Relaxed crystal structures

Ta4Nb2Fe7 (R-3m), relaxed in r2SCAN:
{"group": "R-3m", "cell": {"a": 4.901, "c": 26.914}, "sites": [["Ta", "6c", 0, 0, 0.168], ["Nb", "6c", 0, 0, 0.3482], ["Ta", "6c", 0, 0, 0.4519], ["Fe", "3a", 0, 0, 0], ["Fe", "18h", 0.1671, 0.8329, 0.9247]]}
